Relaxed structures from a DFT study of randomly placed interstitial H atoms in CuAl2 (I4/mcm); 6.2 per 100 lattice sites

They can include metastable forms, forms that only their symmetry keeps from distorting, and reference structures, such as a clean host or a free molecule. Many lattices were held, and may come from another functional. Learned potentials proposed many of the starting structures, and made any amorphous part.

A periodic cell (140 Al, 70 Cu and 13 H atoms), relaxed in PBEsol with the lattice free:
223
Lattice="-12.0127 -6.0087 4.9003 -6.014 12.0303 -4.9029 -3.0068 -9.0342 -12.2849" pbc="T T T"
Cu -9.015 2.994 -15.938
Al -8.051 -0.97 -14.688
Al -9.966 0.961 -14.72
Cu -9.031 -3.029 -13.487
Cu -12.017 -0.016 -13.488
Cu -9.024 3 -13.506
Al -8.073 -5.079 -12.284
Al -17.073 -3.975 -12.269
Al -5.055 -3.993 -12.288
Al -18.987 -2.059 -12.265
Al -12.973 -2.05 -12.289
Al -6.982 -2.061 -12.306
Al -15.993 -0.979 -12.304
Al -14.064 0.949 -12.291
Al -8.067 0.955 -12.332
Al -11.056 2.034 -12.275
Al -3.968 -6.995 -12.221
Al -13.886 -4.888 -12.178
Al -11.046 -3.989 -12.2
Al -9.978 -0.977 -12.235
Cu -6.018 -0.007 -11.082
Cu -9.017 3.011 -11.076
Cu -9.038 -9.046 -11.012
Cu -18.031 -6.013 -11.046
Cu -12.034 -6.044 -11.011
Cu -6.003 -6.025 -11.021
Cu -15.045 -3.013 -11.033
Cu -9.013 -3.004 -11.031
Cu -12.017 0.002 -11.046
Al -4.854 -1.852 -9.885
Al -7.192 1.828 -9.858
Al -9.971 -11.094 -9.792
Al -13.198 -10.218 -9.826
H -12.025 -9.042 -9.827
Al -5.044 -8.073 -9.804
Al -10.858 -7.864 -9.783
Al -14.063 -6.99 -9.775
Al -8.05 -6.996 -9.798
Al -15.981 -5.065 -9.8
Al -9.987 -5.052 -9.795
Al -3.964 -5.072 -9.811
Al -7.17 -4.177 -9.841
Al -18.981 -3.965 -9.829
Al -11.04 -2.058 -9.798
Al -17.068 -2.046 -9.821
Al -13.848 -1.181 -9.826
Al -20.079 -0.964 -9.821
Al -8.07 -0.979 -9.817
H -15.014 0.005 -9.783
Al -9.986 0.947 -9.832
Al -16.198 1.171 -9.823
Al -12.975 2.042 -9.824
H -6.013 3.004 -9.81
Al -11.068 3.956 -9.839
Al -8.066 5.059 -9.843
Al -6.952 -9.987 -9.75
Al -17.081 -8.088 -9.75
Al -12.958 -3.988 -9.746
H -6.012 -3.008 -9.567
Cu -12.028 -12.043 -8.586
Cu -15.005 -9.036 -8.578
Cu -9.013 -9.03 -8.567
Cu -18.036 -6.01 -8.609
Cu -12.02 -6.026 -8.552
Cu -6.001 -6.028 -8.58
Cu -15.024 -3.009 -8.591
Cu -9.014 -3.005 -8.577
Cu -18.036 0 -8.605
Cu -12.011 -0.002 -8.598
Cu -6.017 0.002 -8.628
Cu -15.02 3.01 -8.599
Cu -9.012 3.013 -8.633
Cu -6.023 6.025 -8.62
Al -9.956 5.07 -7.463
Al -11.061 -9.992 -7.38
Al -6.959 -8.072 -7.356
Al -15.977 -6.975 -7.436
Al -3.964 -6.987 -7.369
Al -14.061 -5.058 -7.361
Al -8.059 -5.06 -7.371
Al -2.049 -5.06 -7.387
Al -17.071 -3.968 -7.418
Al -5.04 -3.979 -7.364
Al -18.987 -2.048 -7.421
Al -6.982 -2.031 -7.363
Al -15.987 -0.958 -7.395
Al -9.97 -0.964 -7.361
Al -3.954 -0.952 -7.45
Al -14.069 0.957 -7.394
Al -8.054 0.964 -7.361
Al -11.057 2.048 -7.418
Al -5.056 2.061 -7.412
Al -12.985 3.977 -7.404
Al -6.978 3.986 -7.372
Al -8.04 6.999 -7.393
Al -14.062 -11.084 -7.322
Al -12.975 -8.07 -7.325
Al -9.969 -6.982 -7.308
Al -11.054 -3.97 -7.35
Al -12.966 -2.05 -7.335
Al -17.074 2.055 -7.346
Cu -5.998 -6.024 -6.151
Cu -15.019 -3.017 -6.163
Cu -2.99 -3.014 -6.177
Cu -18.047 0.003 -6.168
Cu -11.996 0.005 -6.162
Cu -6.024 0.003 -6.178
Cu -15.026 3.032 -6.16
Cu -9.026 2.993 -6.193
Cu -12.031 6.015 -6.169
Cu -6 6.032 -6.174
Cu -12.014 -12.051 -6.144
Cu -15.026 -9.037 -6.148
Cu -8.996 -9.029 -6.136
Cu -12.014 -6.011 -6.127
Cu -9.021 -3.002 -6.138
Cu -9.011 9.025 -6.125
Al -7.145 -4.146 -4.954
Al -4.838 -1.827 -5.01
Al -4.19 1.207 -4.978
Al -13.149 1.879 -4.982
Al -6.988 2.069 -4.971
Al -5.052 4.007 -4.964
Al -10.854 4.169 -5.027
Al -8.034 5.057 -5.002
Al -9.956 6.978 -4.955
Al -12.99 -9.984 -4.927
Al -11.061 -8.049 -4.908
Al -14.047 -6.961 -4.92
Al -8.058 -6.991 -4.918
Al -9.978 -5.059 -4.91
Al -3.95 -5.059 -4.937
Al -15.972 -5.035 -4.947
Al -12.958 -3.96 -4.927
Al -11.049 -2.042 -4.917
Al -16.857 -1.825 -4.938
Al -14.044 -0.96 -4.937
Al -8.065 -0.952 -4.915
Al -15.991 0.986 -4.933
Al -9.957 0.955 -4.935
Al -18.973 2.044 -4.941
Al -17.05 3.973 -4.921
Al -14.076 5.057 -4.923
Al -6.993 8.068 -4.944
H -3.063 -0.036 -4.76
H -5.991 -2.979 -4.611
H -11.999 3.026 -4.571
Cu -15.019 -9.039 -3.716
Cu -11.997 -6.007 -3.702
Cu -6.008 -6.022 -3.719
Cu -15.011 -3.01 -3.724
Cu -9.023 -3.005 -3.694
Cu -2.993 -3.015 -3.706
Cu -11.999 -0.003 -3.715
Cu -6.037 0.015 -3.697
Cu -15.025 3.028 -3.701
Cu -9.007 2.993 -3.719
Cu -3.012 3.019 -3.68
Cu -12.017 6.023 -3.693
Cu -6.009 6.006 -3.689
Cu -9.017 9.001 -3.655
H -3.08 0.027 -2.579
Al -12.966 -8.06 -2.528
Al -9.96 -6.966 -2.472
Al -14.038 -5.035 -2.512
Al -8.041 -5.037 -2.467
Al -11.05 -3.967 -2.464
Al -5.033 -4.013 -2.484
Al -12.968 -2.04 -2.522
Al -7.022 -2.026 -2.459
Al -9.971 -0.964 -2.465
Al -15.966 -0.942 -2.483
Al -14.038 0.989 -2.508
Al -8.053 0.973 -2.464
Al -11.037 1.999 -2.466
Al -17.075 2.073 -2.515
H -6.008 3.014 -2.536
Al -13.025 3.982 -2.457
Al -7.201 4.183 -2.455
Al -10.242 4.791 -2.453
Al -15.995 5.051 -2.451
H -8.984 5.926 -2.469
Al -0.957 -2.045 -2.426
Al -4.22 -1.223 -2.433
Al -1.83 1.154 -2.429
Al -4.843 1.826 -2.4
Al -3.979 5.041 -2.41
Al -14.075 6.969 -2.396
Al -7.859 7.181 -2.442
Al -11.069 8.054 -2.416
Cu -12.005 -6.008 -1.261
Cu -15.002 -2.993 -1.275
Cu -12.016 -0.002 -1.251
Cu -9.018 -3.012 -1.236
Cu -6.023 0.001 -1.196
Cu -15.03 3.021 -1.232
Cu -9.009 2.998 -1.208
Cu -3.012 2.992 -1.188
Cu -12.026 6.009 -1.208
H -6.001 -3.01 -0.442
H -12.027 2.995 -0.332
Al -12.957 -3.979 -0.055
Al -13.83 -7.167 -0.049
Al -9.978 -5.061 -0.014
Al -11.042 -2.058 -0.05
Al -13.835 -1.189 -0.005
Al -8.07 -0.955 -0.024
Al -2.027 -0.965 0.047
H -14.971 0.052 -0.045
Al -9.965 0.952 -0.038
Al -16.213 1.184 -0.008
Al -13.188 1.838 0.04
Al -6.992 2.028 0.014
Al -17.082 3.994 0.007
Al -7.147 -4.142 0.054
Al -4.88 -1.879 0.122
Al -3.965 0.965 0.104
Cu -12.002 -6.005 1.219
Cu -9.01 -3.001 1.232
Cu -12.005 0.018 1.237
Al -11.043 -3.979 2.462
Al -12.99 -2.036 2.506
Cu -12.011 -6.016 3.698

A periodic cell (140 Al, 70 Cu and 13 H atoms), relaxed in PBEsol with the lattice free:
223
Lattice="-2.9723 -3.0361 -12.3759 -2.9851 -14.9909 2.4322 -14.9252 3.0087 2.497" pbc="T T T"
Cu -5.958 -6.013 -11.159
Cu -2.988 -3.026 -11.177
Cu -8.941 -3.016 -11.139
Al -6.922 -15.984 -10
Al -5.003 -8.035 -9.953
Al -7.984 -13.005 -9.92
Al -9.889 -11.077 -9.899
Al -6.945 -9.997 -9.945
Al -10.95 -8.067 -9.907
Al -8.003 -7.017 -9.929
Al -9.918 -5.066 -9.911
Al -4.151 -4.834 -9.915
Al -7.148 -4.202 -9.902
Al -12.874 -3.995 -9.916
H -5.91 -3.067 -9.853
Al -10.96 -2.065 -9.893
Al -13.944 -0.994 -9.883
H -14.887 -6.009 -9.527
Cu -8.951 -15.026 -8.713
Cu -11.916 -12.031 -8.69
Cu -5.975 -12.029 -8.676
Cu -14.908 -9.017 -8.691
Cu -8.938 -9.037 -8.675
Cu -17.893 -6.031 -8.69
Cu -11.921 -6.018 -8.688
Cu -5.963 -6.031 -8.666
Cu -14.896 -3.02 -8.69
Cu -8.941 -3.013 -8.655
Cu -2.958 -3.017 -8.676
H -5.964 -9.039 -7.687
Al -7.771 -16.808 -7.477
Al -10.964 -15.986 -7.467
Al -12.86 -14.067 -7.456
Al -9.893 -12.992 -7.469
Al -13.927 -11.056 -7.459
Al -16.774 -10.153 -7.496
Al -10.966 -9.991 -7.457
Al -12.871 -8.058 -7.475
Al -19.066 -7.856 -7.477
Al -16.719 -4.203 -7.465
Al -10.973 -3.981 -7.453
Al -12.882 -2.051 -7.467
Al -15.872 -0.983 -7.468
Al -18.855 -14.051 -7.42
Al -6.916 -14.028 -7.443
Al -15.841 -12.984 -7.395
Al -7.986 -11.057 -7.428
Al -19.931 -11.042 -7.417
Al -4.804 -10.206 -7.37
Al -7.114 -7.86 -7.398
Al -15.873 -7.005 -7.418
Al -9.912 -6.982 -7.448
Al -3.965 -6.982 -7.422
Al -13.915 -5.042 -7.432
Al -8.002 -5.042 -7.385
Al -5.002 -3.988 -7.41
H -17.91 -3.022 -7.396
Al -6.925 -2.043 -7.388
Al -9.897 -0.99 -7.426
H -17.891 -8.982 -7.049
Cu -14.887 -15.024 -6.231
Cu -8.955 -15.008 -6.224
Cu -17.908 -11.99 -6.211
Cu -11.913 -12.03 -6.239
Cu -5.979 -12.02 -6.176
Cu -14.929 -9.016 -6.223
Cu -8.941 -9.026 -6.201
Cu -17.918 -6.016 -6.181
Cu -11.905 -5.997 -6.218
Cu -5.97 -6.044 -6.167
Cu -14.911 -2.995 -6.202
Cu -8.972 -3.016 -6.191
Cu -2.958 -3.01 -6.176
Cu -11.913 -0.013 -6.207
Al -6.942 -15.96 -4.953
Al -16.933 -14.036 -5.047
Al -10.969 -14.04 -4.995
Al -5.018 -14.025 -4.961
Al -19.908 -12.959 -5.016
Al -13.946 -12.982 -5.02
Al -7.996 -12.975 -4.978
Al -15.889 -11.032 -4.974
Al -9.901 -11.047 -5.009
Al -12.885 -10.004 -5.05
Al -10.947 -8.051 -4.999
Al -13.765 -7.168 -5.042
Al -9.899 -5.045 -4.951
Al -16.105 -4.815 -4.954
Al -4.153 -4.836 -4.976
Al -12.875 -3.992 -4.96
Al -6.962 -3.986 -4.972
Al -5.021 -2.017 -4.977
Al -13.738 -1.201 -4.956
Al -8.001 -0.976 -4.989
H -14.842 0.07 -4.958
Al -3.938 -11.058 -4.885
Al -18.864 -9.989 -4.916
Al -6.927 -9.989 -4.923
Al -5.021 -8.057 -4.894
Al -16.934 -8.043 -4.917
Al -7.999 -6.986 -4.902
Al -10.96 -2.059 -4.946
Al -16.95 -2.012 -4.936
H -2.989 -6.022 -4.823
H -14.927 -5.994 -4.714
Cu -8.95 -14.983 -3.753
Cu -11.934 -12.015 -3.768
Cu -17.902 -11.997 -3.732
Cu -5.977 -12.023 -3.703
Cu -14.922 -9.019 -3.737
Cu -8.955 -9.01 -3.722
Cu -2.991 -9.015 -3.668
Cu -17.938 -5.999 -3.666
Cu -11.917 -6.015 -3.739
Cu -5.982 -6.014 -3.688
Cu -14.919 -2.976 -3.695
Cu -8.954 -3.018 -3.72
Cu -2.999 -3 -3.704
Cu -11.919 -0.013 -3.71
H -5.973 -3.007 -2.672
Al -5.01 -15.96 -2.47
Al -12.878 -14.044 -2.521
Al -6.924 -14.039 -2.484
Al -19.092 -13.811 -2.49
Al -16.091 -13.19 -2.519
Al -9.897 -12.982 -2.517
Al -3.95 -12.978 -2.497
H -14.902 -12.014 -2.464
Al -7.973 -11.046 -2.484
Al -13.733 -10.819 -2.5
Al -10.752 -10.189 -2.493
Al -16.944 -9.971 -2.479
Al -5.025 -9.974 -2.476
H -11.996 -9.05 -2.49
Al -6.939 -8.041 -2.467
Al -13.126 -7.791 -2.472
Al -15.932 -7.018 -2.464
Al -9.906 -6.981 -2.483
Al -13.914 -4.994 -2.491
Al -8.007 -5.047 -2.475
Al -2.014 -5.033 -2.453
Al -10.971 -3.985 -2.493
Al -0.984 -2.035 -2.481
Al -7.135 -1.828 -2.462
Al -9.931 -0.98 -2.482
Al -3.955 -0.962 -2.483
Al -3.963 -6.998 -2.425
Al -16.735 -4.192 -2.422
Al -4.821 -4.185 -2.412
Al -12.883 -2.034 -2.436
Al -15.878 -0.962 -2.421
Al -13.944 0.978 -2.424
Cu -8.959 -14.991 -1.283
Cu -11.92 -12.018 -1.258
Cu -5.965 -11.999 -1.252
Cu -17.902 -11.988 -1.238
Cu -14.928 -9.011 -1.222
Cu -8.957 -9.005 -1.233
Cu -3 -9.025 -1.222
Cu -11.916 -6.013 -1.24
Cu -5.993 -6.015 -1.214
Cu -14.922 -3.006 -1.217
Cu -8.947 -3.012 -1.245
Cu -2.999 -2.986 -1.244
Cu -11.91 -0.001 -1.235
Cu -5.972 0.002 -1.237
H -14.915 -6.011 -0.633
Al -9.895 -5.043 -0.064
Al -13.98 -0.962 -0.063
Al -2.041 -0.947 -0.085
Al -10.99 -14.017 -0.027
Al -5.022 -14.024 -0.032
Al -13.934 -12.986 -0.041
Al -7.999 -12.959 -0.034
Al -15.894 -11.019 -0.006
Al -9.905 -11.04 0.029
Al -3.945 -11.04 -0.01
Al -12.903 -10.009 0.032
Al -6.93 -9.969 -0.023
Al -10.961 -8.051 0.016
Al -16.957 -8.048 0.014
Al -5.028 -8.044 0.006
Al -8.001 -6.984 -0.007
Al -2.07 -6.93 -0.014
Al -12.867 -3.959 -0.041
Al -6.936 -3.976 0.018
Al -0.985 -3.963 -0.045
Al -10.966 -2.032 -0.031
Al -5.026 -2.026 -0.019
Al -7.995 -0.965 0.037
Al -9.892 0.956 0.017
Al -13.078 1.85 0.049
Al -13.827 -7.111 0.096
Al -3.969 -5.015 0.057
Al -15.995 -4.934 0.133
Cu -17.916 -11.974 1.224
Cu -11.927 -12.019 1.235
Cu -5.978 -11.98 1.198
Cu -8.93 -9.001 1.233
Cu -2.996 -9.016 1.22
Cu -11.933 -5.986 1.221
Cu -6.001 -6.012 1.238
Cu -14.902 -3.004 1.23
Cu -8.953 -2.996 1.216
Cu -11.909 0.009 1.225
Cu -14.939 -8.998 1.258
H -14.911 -11.995 2.093
Al -6.941 -14.008 2.401
Al -9.903 -12.965 2.447
Al -10.797 -4.138 2.404
Al -13.062 -1.845 2.371
Al -7.99 -11.029 2.454
Al -13.775 -10.846 2.527
Al -10.939 -9.976 2.46
Al -16.96 -9.947 2.452
Al -12.841 -8.05 2.479
Al -15.883 -6.956 2.481
Al -9.888 -6.976 2.453
Al -13.968 -5.031 2.465
Al -13.983 0.987 2.497
Cu -17.901 -11.968 3.675
Cu -11.924 -12.002 3.7
Cu -14.949 -8.991 3.71

A periodic cell (140 Al, 70 Cu and 13 H atoms), relaxed in PBEsol with the lattice free:
223
Lattice="12.059 -6.0211 0.0018 -2.9818 -8.9694 12.2965 -2.9867 -8.9718 -12.2996" pbc="T T T"
Cu 9.06 -14.993 -11.081
H -0.012 -8.931 -9.89
Al 7.031 -14.027 -9.838
Al 4.003 -12.949 -9.841
Al 2.055 -11.026 -9.848
Al -1.161 -10.156 -9.843
Cu 3.06 -14.969 -8.641
Cu 9.063 -14.989 -8.601
Cu 0.042 -11.966 -8.626
Cu 6.059 -11.993 -8.6
Cu 3.041 -9.003 -8.584
Al 7.025 -15.933 -7.406
Al 5.099 -14.021 -7.407
Al -1.144 -13.793 -7.413
Al 8.1 -12.956 -7.357
Al 2.077 -12.937 -7.416
Al -2.025 -10.988 -7.351
Al 0.991 -9.933 -7.356
Al 4.008 -11.037 -7.345
Al 7.026 -9.952 -7.283
Al -0.948 -8.023 -7.297
Cu 6.071 -17.975 -6.2
Cu 3.06 -14.974 -6.2
Cu 9.061 -14.993 -6.151
Cu 0.032 -11.979 -6.178
Cu 6.066 -11.993 -6.156
Cu 3.036 -8.99 -6.149
Cu 0.005 -5.975 -6.113
Al 7.046 -20.009 -4.985
Al 8.111 -17.034 -4.99
Al 5.101 -15.94 -5.001
Al 1.005 -14.022 -4.99
Al 7.029 -14.031 -4.958
Al 4.01 -12.936 -5.025
Al 2.068 -11.024 -4.967
Al 5.089 -9.947 -4.965
Al 0.982 -8.035 -4.962
Al 2.098 -17.01 -4.904
Al -0.93 -15.921 -4.912
Al -2.018 -12.919 -4.918
Al 8.103 -11.048 -4.896
Al -0.948 -9.934 -4.942
Al 7.013 -8.051 -4.859
Al 4.001 -6.958 -4.925
Al -2.034 -6.932 -4.913
Al -0.956 -3.94 -4.877
Cu 3.073 -14.98 -3.755
Cu 6.076 -17.973 -3.747
Cu 9.068 -14.983 -3.712
Cu -2.987 -14.947 -3.732
Cu 0.024 -11.958 -3.739
Cu 6.064 -11.997 -3.718
Cu 3.045 -8.994 -3.716
Cu 0.006 -5.964 -3.687
Cu 9.061 -9.009 -3.645
Al 4.905 -19.795 -2.491
Al 2.096 -18.899 -2.469
Al -1.984 -17.001 -2.524
Al 4.03 -16.99 -2.504
Al -4.804 -16.11 -2.491
Al 7.243 -16.143 -2.497
Al 1.004 -15.942 -2.514
Al -0.959 -14.004 -2.516
Al 4.877 -13.806 -2.503
Al 1.837 -13.155 -2.548
Al 8.098 -12.956 -2.473
Al -3.938 -12.932 -2.5
Al -2.001 -11.02 -2.518
Al 4.224 -10.803 -2.482
Al 0.984 -9.957 -2.51
Al 7.029 -9.938 -2.453
Al -0.964 -8.031 -2.498
Al 1.828 -7.174 -2.51
H 6.079 -20.965 -2.426
H 6.044 -14.987 -2.419
H 3.08 -12.03 -2.443
Al 10.023 -11.052 -2.442
Al 11.106 -8.064 -2.449
Al 5.089 -8.023 -2.442
Al 8.097 -6.961 -2.428
H 3.016 -6.009 -2.421
Al 4.195 -4.841 -2.436
Al 0.967 -3.948 -2.447
Cu 6.084 -17.976 -1.264
Cu 3.044 -14.991 -1.272
Cu -2.967 -14.933 -1.261
Cu 0.024 -11.965 -1.254
Cu 3.074 -20.976 -1.233
Cu 0.057 -17.956 -1.25
Cu 9.075 -14.978 -1.241
Cu 6.077 -11.987 -1.246
Cu 3.03 -8.985 -1.239
Cu 9.057 -9.003 -1.216
Cu 0.006 -5.983 -1.231
Cu 6.048 -6.002 -1.206
Cu 3.013 -3.002 -1.231
Al 2.099 -17.015 -0.05
Al -1.135 -16.118 -0.053
Al 5.077 -15.962 -0.053
Al 5.111 -21.928 -0.005
Al 1.041 -19.985 -0.044
Al 7.071 -19.989 -0.007
Al -2.001 -18.912 -0.041
Al 4.043 -18.926 -0.032
Al -3.952 -16.986 -0.035
Al 8.098 -17.039 -0.009
H 0.046 -14.944 0.045
Al 7.046 -14.019 -0.005
Al 1.243 -13.781 -0.01
Al -2.02 -12.933 -0.007
Al 4.037 -12.936 -0.018
Al 8.106 -11.051 -0.005
Al 2.079 -11.005 -0.003
Al -1.172 -10.154 0.003
Al 5.089 -9.947 -0.007
H 0.013 -8.982 -0.032
Al 7.017 -8.043 0.004
Al 1.197 -7.815 0.04
Al 10.018 -6.968 -0.003
Al -2.03 -6.938 -0.004
Al 4.015 -6.946 0.036
Al 8.093 -5.054 0.006
Al 2.06 -5.016 0.028
Al -0.965 -3.953 -0.007
Al 5.079 -3.945 0.039
Al 0.958 -2.041 -0.049
Cu 3.072 -20.967 1.225
Cu 0.059 -17.95 1.221
Cu 6.084 -17.979 1.234
Cu 3.041 -15.004 1.232
Cu 9.076 -14.975 1.243
Cu -2.96 -14.94 1.237
Cu 6.081 -11.985 1.225
Cu 3.031 -9.001 1.237
Cu 9.057 -9.007 1.215
Cu -0.017 -5.986 1.228
Cu 6.063 -5.997 1.223
Cu 3.022 -2.982 1.215
Cu 0.024 -11.962 1.251
H 6.083 -20.968 2.419
H 3.128 -17.994 2.449
Al 4.866 -13.784 2.447
Al 11.086 -8.07 2.442
Al 5.098 -8.021 2.41
Al 8.101 -6.955 2.444
Al 3.994 -5.036 2.422
Al 0.955 -3.963 2.396
Al 4.904 -19.792 2.486
Al 1.882 -19.123 2.464
Al -1.755 -16.767 2.518
Al 4.28 -16.768 2.495
Al 7.261 -16.15 2.488
Al -4.793 -16.118 2.477
Al 1.032 -15.944 2.517
H 6.005 -15.02 2.473
Al -0.954 -13.987 2.518
Al 1.828 -13.169 2.533
Al 8.102 -12.959 2.474
Al -3.934 -12.939 2.491
H 3.089 -12.044 2.548
Al 10.013 -11.057 2.452
Al -1.998 -11.022 2.522
Al 4.229 -10.802 2.466
Al 0.985 -9.932 2.476
Al 7.039 -9.946 2.451
Al -0.951 -8.019 2.494
Al 2.055 -6.947 2.481
Cu -2.986 -14.951 3.74
Cu 9.067 -14.988 3.718
Cu 0.012 -11.971 3.742
Cu 6.08 -11.993 3.712
Cu 3.038 -8.982 3.703
Cu 9.065 -9.003 3.655
Cu 0.001 -5.976 3.676
Cu 6.086 -17.983 3.753
Cu 3.06 -15 3.756
H 3.049 -11.998 4.739
Al 8.11 -11.045 4.903
Al -0.956 -9.92 4.937
Al 7.033 -8.051 4.875
Al 0.983 -8.005 4.911
Al 4.216 -7.16 4.901
Al -2.028 -6.937 4.909
H 3.02 -6 4.914
Al -0.974 -3.935 4.888
Al 7.046 -20.01 4.986
Al 2.102 -17.015 4.981
Al 8.125 -17.044 4.998
Al 5.115 -15.968 5.045
Al -0.918 -15.908 4.987
Al 1.003 -14.027 5.014
Al 7.054 -14.035 4.969
Al 4.233 -13.152 5.019
Al -2.016 -12.923 4.96
Al 1.879 -10.828 4.961
Al 5.106 -9.961 4.972
Cu 0.019 -5.991 6.124
Cu 6.088 -17.983 6.221
Cu 3.063 -14.974 6.221
Cu 0.029 -11.964 6.188
Cu 6.07 -11.979 6.178
Cu -2.979 -8.982 6.163
Cu 3.038 -8.983 6.165
Al 7.022 -9.941 7.325
Al -0.939 -8.023 7.325
Al 7.042 -15.944 7.419
Al -0.929 -14.006 7.372
Al 2.084 -12.932 7.407
Al 8.11 -12.949 7.36
Al -2.012 -11.008 7.398
Al 4.022 -11.024 7.42
Al 0.99 -9.93 7.428
Al 5.115 -14.035 7.47
Cu 9.073 -14.99 8.601
Cu 0.022 -11.977 8.621
Cu 6.063 -11.99 8.618
Cu 3.043 -8.993 8.602
Cu 3.058 -14.989 8.651
Al 7.039 -14.026 9.836
Al 2.087 -11.005 9.839
Al -0.935 -9.951 9.83
Al 4.031 -12.925 9.853
Cu 9.059 -14.993 11.053
